Relaxed structures: Pm-3m KZnF3(110) on I4mm BaSrTi2O6(100) [perovskite (110)]

2 cells of KZnF3(110) on 1 of BaSrTi2O6(100), with [1-10] along [010]; the film is strained by −1.8% and −2.2% in the plane and +2.0% along its normal. The learned potential PET-MAD placed the film on the substrate, for up to three pairs of terminations. DFT then relaxed up to 6 Å on each side of the interface, with the rest of the substrate held and the rest of the film rigid, and the same atoms of each slab alone.

The interface (7 Ba, 42 F, 14 K, 42 O, 7 Sr, 14 Ti and 14 Zn atoms), relaxed in r2SCAN+rVV10:
140
Lattice="5.5771 0 0 0 7.928 0 0 0 53.76" pbc="T T F"
O 1.207 2.054 7.236
O 4.337 5.779 7.235
Ba 5.574 7.88 8.158
O 2.77 7.865 8.28
Ti 2.512 1.963 8.396
O 2.804 3.895 8.395
Sr 5.548 3.917 8.407
Ti 3.041 5.895 8.403
O 4.341 1.905 9.61
O 1.213 5.858 9.59
O 1.497 1.866 9.885
O 4.062 5.955 9.891
Ti 5.515 1.982 11.12
O 5.566 3.871 11.117
Ti 0.052 5.98 11.117
O 0.016 7.843 11.128
Ba 2.774 3.931 11.161
Sr 2.796 7.917 11.152
O 1.398 1.908 12.523
O 4.179 1.908 12.523
O 1.391 5.872 12.53
O 4.186 5.872 12.53
Ti 2.788 1.984 13.921
O 2.788 3.88 13.921
Sr 0 3.954 13.921
Ti 2.788 5.948 13.921
O 2.788 7.844 13.921
Ba 0 7.895 13.921
O 1.398 1.908 15.319
O 4.179 1.908 15.319
O 1.391 5.872 15.312
O 4.186 5.872 15.312
Ti 0 1.984 16.709
O 0 3.88 16.709
Ba 2.788 3.931 16.709
Ti 0 5.948 16.709
O 0 7.844 16.709
Sr 2.788 7.918 16.709
O 1.398 1.908 18.1
O 4.179 1.908 18.1
O 1.391 5.872 18.107
O 4.186 5.872 18.107
Ti 2.788 1.984 19.498
O 2.788 3.88 19.498
Sr 0 3.954 19.498
Ti 2.788 5.948 19.498
O 2.788 7.844 19.498
Ba 0 7.895 19.498
O 1.393 1.901 20.905
O 4.167 1.905 20.884
O 1.404 5.873 20.877
O 4.193 5.875 20.898
Ti 0.049 1.992 22.284
O 0.005 3.874 22.273
Ba 2.795 3.932 22.274
Ti 5.528 5.956 22.284
O 5.571 7.839 22.301
Sr 2.781 7.922 22.286
O 4.141 1.902 23.641
O 1.437 5.884 23.641
O 1.325 1.917 23.708
O 4.267 5.845 23.718
O 2.787 3.879 25.038
Ti 2.649 5.945 25.044
O 2.793 7.833 25.026
Ti 2.936 2.009 25.051
Sr 0.019 3.941 25.085
Ba 5.57 7.89 25.11
O 4.184 1.955 26.387
O 1.399 5.837 26.381
F 1.41 1.951 26.467
F 4.178 5.822 26.462
Zn 5.456 1.93 27.896
F 0.008 3.902 27.864
Zn 0.131 5.878 27.893
F 0.002 7.866 27.943
K 2.795 3.912 27.973
K 2.791 7.872 27.987
F 1.348 1.93 29.346
F 4.236 5.877 29.344
F 4.164 1.93 29.412
F 1.422 5.88 29.412
Zn 2.761 1.925 30.82
K 0.006 3.905 30.828
F 2.793 3.906 30.834
Zn 2.826 5.885 30.819
K 0.005 7.867 30.825
F 2.793 7.868 30.817
F 1.399 1.922 32.27
F 4.188 1.922 32.27
F 1.399 5.886 32.27
F 4.188 5.886 32.27
Zn 0.005 1.922 33.724
F 0.005 3.904 33.724
K 2.793 3.904 33.724
Zn 0.005 5.886 33.724
F 0.005 7.868 33.724
K 2.793 7.868 33.724
F 1.399 1.922 35.178
F 4.188 1.922 35.178
F 1.399 5.886 35.178
F 4.188 5.886 35.178
Zn 2.793 1.922 36.633
K 0.005 3.904 36.633
F 2.793 3.904 36.633
Zn 2.793 5.886 36.633
K 0.005 7.868 36.633
F 2.793 7.868 36.633
F 1.399 1.922 38.087
F 4.188 1.922 38.087
F 1.399 5.886 38.087
F 4.188 5.886 38.087
Zn 0.005 1.922 39.541
F 0.005 3.904 39.541
K 2.793 3.904 39.541
Zn 0.005 5.886 39.541
F 0.005 7.868 39.541
K 2.793 7.868 39.541
F 1.399 1.922 40.995
F 4.188 1.922 40.995
F 1.399 5.886 40.995
F 4.188 5.886 40.995
K 5.546 3.904 42.426
K 5.546 7.868 42.426
Zn 2.792 1.923 42.454
F 2.807 3.905 42.451
Zn 2.792 5.887 42.454
F 2.807 7.869 42.451
F 1.261 1.922 43.742
F 1.261 5.886 43.742
F 4.071 1.923 44.038
F 4.071 5.887 44.038
Zn 0.028 1.923 45.311
Zn 0.028 5.887 45.311
K 2.621 3.907 45.399
F 5.271 3.906 45.406
K 2.621 7.871 45.399
F 5.271 7.87 45.406
F 1.449 1.923 46.525
F 1.449 5.887 46.525

The strained slab of Pm-3m KZnF3(110) alone (42 F, 14 K and 14 Zn atoms), relaxed in r2SCAN+rVV10:
70
Lattice="5.5771 0 0 0 7.928 0 0 0 33.6" pbc="T T F"
F 1.451 1.923 6.92
F 1.451 5.887 6.92
K 2.638 3.906 8.006
F 5.292 3.905 8.037
K 2.638 7.87 8.005
F 5.292 7.869 8.037
Zn 0.032 1.923 8.134
Zn 0.032 5.887 8.134
F 4.054 1.923 9.38
F 4.054 5.887 9.38
F 1.253 1.923 9.708
F 1.253 5.887 9.708
Zn 2.793 1.923 10.978
F 2.817 3.905 10.987
K 5.551 3.905 11.021
Zn 2.793 5.887 10.978
F 2.817 7.869 10.987
K 5.551 7.869 11.021
F 1.4 1.922 12.44
F 4.189 1.922 12.44
F 1.4 5.886 12.44
F 4.189 5.886 12.44
Zn 0.006 1.922 13.894
F 0.006 3.904 13.894
K 2.794 3.904 13.894
Zn 0.006 5.886 13.894
F 0.006 7.868 13.894
K 2.794 7.868 13.894
F 1.4 1.922 15.348
F 4.189 1.922 15.348
F 1.4 5.886 15.348
F 4.189 5.886 15.348
Zn 2.794 1.922 16.802
K 0.006 3.904 16.802
F 2.794 3.904 16.802
Zn 2.794 5.886 16.802
K 0.006 7.868 16.802
F 2.794 7.868 16.802
F 1.4 1.922 18.257
F 4.189 1.922 18.257
F 1.4 5.886 18.257
F 4.189 5.886 18.257
Zn 0.006 1.922 19.711
F 0.006 3.904 19.711
K 2.794 3.904 19.711
Zn 0.006 5.886 19.711
F 0.006 7.868 19.711
K 2.794 7.868 19.711
F 1.4 1.922 21.165
F 4.189 1.922 21.165
F 1.4 5.886 21.165
F 4.189 5.886 21.165
Zn 2.793 1.923 22.623
F 2.808 3.905 22.62
K 5.547 3.904 22.596
Zn 2.793 5.888 22.623
F 2.808 7.869 22.62
K 5.547 7.868 22.596
F 1.262 1.922 23.912
F 1.262 5.886 23.912
F 4.072 1.923 24.207
F 4.072 5.887 24.207
Zn 0.029 1.923 25.481
Zn 0.029 5.887 25.481
K 2.622 3.907 25.569
F 5.272 3.906 25.576
K 2.622 7.871 25.569
F 5.272 7.87 25.576
F 1.45 1.923 26.694
F 1.45 5.887 26.694
